Relaxed structures from a DFT study of one Mn atom on free-standing pristine monolayer 1T-HfS2

They can include metastable forms and reference structures, such as a clean host or a free molecule. Learned potentials proposed many of the starting structures, and made any amorphous part.

A slab (Hf16MnS32, net moment 1 μB), relaxed in r2SCAN+rVV10:
49
Lattice="14.5334 0 0 -7.2667 12.5863 0 0 0 17" pbc="T T F"
S 4.529 8.908 6.65
S 8.184 8.908 6.65
S 0.935 2.621 6.658
S 4.554 2.612 6.683
S 8.158 2.612 6.683
S 11.778 2.621 6.658
S -0.91 5.764 6.685
S 2.725 5.764 6.675
S 6.356 5.754 6.666
S 9.987 5.764 6.675
S -2.732 8.916 6.681
S 0.911 8.916 6.681
S 6.356 12.046 6.659
S -4.533 12.058 6.674
S -0.91 12.07 6.698
S 2.712 12.058 6.674
Hf -0.91 1.644 7.976
Hf 2.772 1.579 8.096
Hf 6.356 1.577 8.148
Hf 9.941 1.579 8.096
Hf 4.546 4.741 8.128
Hf 8.167 4.741 8.128
Hf 0.925 4.751 8.132
Hf 11.788 4.751 8.132
Hf -0.91 7.872 8.106
Hf 2.749 7.877 8.111
Hf 6.356 7.869 8.076
Hf 9.964 7.877 8.11
Hf -2.731 11.007 8.111
Hf 0.91 11.007 8.111
Hf 4.538 11.009 8.093
Hf 8.174 11.009 8.093
S -0.91 3.64 9.524
S 2.723 3.671 9.549
S 9.99 3.671 9.549
S 4.526 0.521 9.572
S 8.187 0.521 9.572
S 0.914 0.575 9.59
S 11.799 0.575 9.59
S 6.356 3.676 9.571
S -2.726 6.823 9.554
S 0.906 6.824 9.554
S 4.539 6.82 9.556
S 8.173 6.82 9.556
S 6.356 9.866 9.6
S -4.561 9.972 9.564
S -0.91 9.963 9.552
S 2.741 9.972 9.564
Mn 6.356 11.999 10.35

A slab (Hf16MnS32, net moment 1 μB), relaxed in r2SCAN+rVV10:
49
Lattice="14.5334 0 0 -7.2667 12.5863 0 0 0 17" pbc="T T F"
S 8.175 8.862 6.513
S -4.489 12.096 6.529
S 6.306 12.096 6.523
S 0.908 2.62 6.619
S 4.575 2.63 6.606
S 11.773 2.631 6.611
S 6.372 5.733 6.625
S 9.978 5.736 6.619
S -0.916 5.768 6.624
S 2.731 5.769 6.617
S -2.731 8.925 6.616
S 0.909 8.927 6.611
S 4.55 8.926 6.617
S -0.886 12.094 6.613
S 2.699 12.097 6.624
S 8.178 2.63 6.662
Hf -6.361 11.015 7.775
Hf 2.767 1.595 8.006
Hf 13.579 1.598 8.004
Hf 0.908 4.721 8.048
Hf 6.357 7.816 7.996
Hf 9.987 7.818 7.997
Hf -2.687 11.044 8.003
Hf 4.497 11.043 8
Hf 6.366 1.579 8.101
Hf 9.975 1.579 8.106
Hf -2.718 4.724 8.075
Hf 4.53 4.719 8.075
Hf 8.171 4.703 8.11
Hf -0.908 7.869 8.05
Hf 2.719 7.868 8.054
Hf 0.902 11.009 8.078
S 0.911 0.52 9.474
S 4.512 0.507 9.492
S 8.172 0.515 9.544
S 11.834 0.507 9.493
S -0.907 3.655 9.491
S 2.717 3.657 9.486
S 6.347 3.675 9.537
S 9.997 3.676 9.532
S -2.743 6.829 9.493
S 0.905 6.817 9.488
S 4.555 6.828 9.493
S 8.173 6.854 9.489
S -4.535 9.968 9.465
S -0.927 9.966 9.484
S 2.738 9.969 9.489
S 6.344 9.961 9.46
Mn 8.167 10.999 10.487

A slab (Hf16MnS32, net moment 1 μB), relaxed in r2SCAN+rVV10:
49
Lattice="14.5334 0 0 -7.2667 12.5863 0 0 0 17" pbc="T T F"
S -4.534 12.012 6.65
S 6.347 12.012 6.649
S 0.907 2.563 6.659
S 4.549 2.575 6.674
S 8.173 2.587 6.696
S 11.796 2.576 6.674
S -0.939 5.724 6.657
S 2.752 5.724 6.656
S 6.371 5.716 6.681
S 9.976 5.715 6.681
S -2.729 8.868 6.674
S 0.906 8.868 6.683
S 4.542 8.868 6.673
S 8.173 8.858 6.666
S -0.915 12.02 6.679
S 2.728 12.02 6.679
Hf 0.907 4.748 7.975
Hf 2.724 1.527 8.094
Hf 6.352 1.524 8.11
Hf 9.994 1.524 8.11
Hf 13.621 1.526 8.092
Hf 4.588 4.683 8.095
Hf 8.173 4.68 8.146
Hf 11.758 4.682 8.096
Hf 6.362 7.844 8.127
Hf 9.984 7.844 8.127
Hf -0.928 7.854 8.13
Hf 2.741 7.855 8.13
Hf -2.753 10.98 8.11
Hf 0.906 10.975 8.104
Hf 4.565 10.98 8.109
Hf 8.173 10.972 8.076
S 0.907 6.744 9.523
S -2.727 6.775 9.548
S 4.539 6.775 9.548
S 0.905 0.384 9.6
S 4.522 0.49 9.563
S 8.173 0.48 9.55
S 11.824 0.49 9.563
S 6.342 3.625 9.57
S 10.003 3.624 9.57
S -0.918 3.678 9.59
S 2.732 3.68 9.589
S 8.173 6.779 9.569
S -4.543 9.923 9.555
S -0.91 9.927 9.553
S 2.722 9.927 9.553
S 6.356 9.923 9.555
Mn 0.908 2.518 10.351

A slab (Hf16MnS32, net moment 1 μB), relaxed in r2SCAN+rVV10:
49
Lattice="14.5334 0 0 -7.2667 12.5863 0 0 0 17" pbc="T T F"
Mn 11.806 0.526 6.67
S 0.905 2.622 7.42
S 4.54 2.624 7.429
S 8.175 2.622 7.42
S 11.806 2.682 7.399
S -0.917 5.767 7.429
S 2.724 5.769 7.429
S 6.355 5.769 7.429
S 9.997 5.767 7.429
S -2.727 8.916 7.427
S 0.905 8.924 7.429
S 4.54 8.918 7.42
S 8.174 8.924 7.429
S 2.672 12.033 7.399
S 6.407 12.033 7.399
S -4.549 12.058 7.429
S -0.905 12.058 7.429
Hf -0.856 1.606 8.905
Hf 2.731 1.567 8.866
Hf 6.348 1.567 8.866
Hf 9.935 1.606 8.905
Hf 0.904 4.732 8.866
Hf 4.54 4.721 8.878
Hf 8.176 4.732 8.866
Hf -2.727 4.751 8.909
Hf -0.908 7.866 8.858
Hf 2.712 7.864 8.866
Hf 6.367 7.864 8.866
Hf 9.987 7.866 8.858
Hf -6.334 10.999 8.909
Hf -2.727 11.017 8.858
Hf 0.88 10.999 8.909
Hf 4.54 10.951 8.905
S 11.806 0.525 10.243
S 0.918 0.533 10.33
S 4.54 0.523 10.301
S 8.162 0.533 10.33
S -0.899 3.678 10.33
S 2.72 3.671 10.301
S 6.359 3.671 10.301
S 9.978 3.678 10.33
S -2.727 6.83 10.318
S 0.904 6.82 10.301
S 4.54 6.822 10.301
S 8.175 6.82 10.301
S -4.534 9.959 10.318
S -0.92 9.959 10.318
S 2.724 9.952 10.33
S 6.356 9.952 10.33

A slab (Hf16MnS32, net moment 1 μB), relaxed in r2SCAN+rVV10:
49
Lattice="14.5334 0 0 -7.2667 12.5863 0 0 0 17" pbc="T T F"
S 0.906 2.636 6.67
S 4.55 2.629 6.682
S 8.163 2.629 6.681
S 11.807 2.636 6.67
S -0.91 5.767 6.699
S 2.725 5.769 6.699
S 6.356 5.758 6.681
S 9.987 5.769 6.699
S -2.73 8.918 6.699
S 0.909 8.918 6.699
S 4.528 8.91 6.67
S 8.185 8.91 6.67
S -4.533 12.056 6.67
S -0.91 12.066 6.699
S 2.712 12.056 6.67
S 6.356 12.063 6.756
Hf -0.91 1.638 8.095
Hf 2.75 1.59 8.091
Hf 6.356 1.571 8.143
Hf 9.963 1.59 8.091
Hf 0.917 4.724 8.134
Hf 4.537 4.723 8.143
Hf 8.176 4.723 8.143
Hf 11.796 4.724 8.134
Hf 6.356 7.836 8.091
Hf -0.91 7.868 8.122
Hf 2.725 7.857 8.134
Hf 9.987 7.857 8.134
Hf -6.306 10.983 8.095
Hf -2.719 11.022 8.134
Hf 0.898 11.022 8.134
Hf 4.485 10.983 8.095
S 4.534 0.53 9.571
S 8.179 0.531 9.571
S 0.957 0.555 9.601
S 11.756 0.555 9.601
S -0.91 3.67 9.58
S 2.725 3.665 9.571
S 6.356 3.672 9.573
S 9.988 3.665 9.571
S -2.726 6.819 9.571
S 0.906 6.819 9.571
S 4.547 6.821 9.571
S 8.166 6.821 9.571
S 6.356 9.907 9.601
S -4.546 9.966 9.58
S -0.91 9.964 9.571
S 2.725 9.967 9.58
Mn 6.356 12.063 10.33

A slab (Hf16MnS32, net moment 1 μB), relaxed in r2SCAN+rVV10:
49
Lattice="14.5334 0 0 -7.2667 12.5863 0 0 0 17" pbc="T T F"
S 0.844 2.643 6.675
S 4.482 2.646 6.651
S 8.127 2.64 6.669
S 11.748 2.651 6.685
S -0.977 5.774 6.701
S 2.665 5.774 6.684
S 6.302 5.778 6.677
S 9.947 5.77 6.685
S -2.778 8.917 6.675
S 0.843 8.928 6.684
S 4.483 8.927 6.687
S 8.129 8.901 6.657
S -4.589 12.08 6.659
S -0.957 12.066 6.651
S 2.665 12.076 6.677
S 6.284 12.097 6.657
Hf 8.052 10.988 7.976
Hf 2.667 1.586 8.093
Hf 6.296 1.583 8.078
Hf 9.91 1.578 8.132
Hf 13.534 1.622 8.096
Hf 0.854 4.728 8.113
Hf 4.485 4.702 8.112
Hf 8.099 4.715 8.132
Hf 6.28 7.845 8.132
Hf 9.95 7.832 8.096
Hf -0.966 7.883 8.113
Hf 2.659 7.874 8.109
Hf -2.783 11.024 8.093
Hf 0.825 11.04 8.112
Hf 4.444 11.023 8.132
Hf 11.744 4.728 8.151
S 6.324 9.99 9.524
S 0.799 0.515 9.59
S 8.112 0.532 9.558
S 11.747 0.534 9.551
S 4.566 0.584 9.601
S -0.96 3.669 9.574
S 2.665 3.66 9.565
S 6.294 3.68 9.557
S 9.926 3.679 9.574
S -2.792 6.842 9.574
S 0.848 6.828 9.554
S 4.475 6.825 9.555
S 8.113 6.828 9.551
S -4.644 9.942 9.59
S -0.987 9.986 9.565
S 2.659 9.971 9.555
Mn -4.549 12.103 10.349
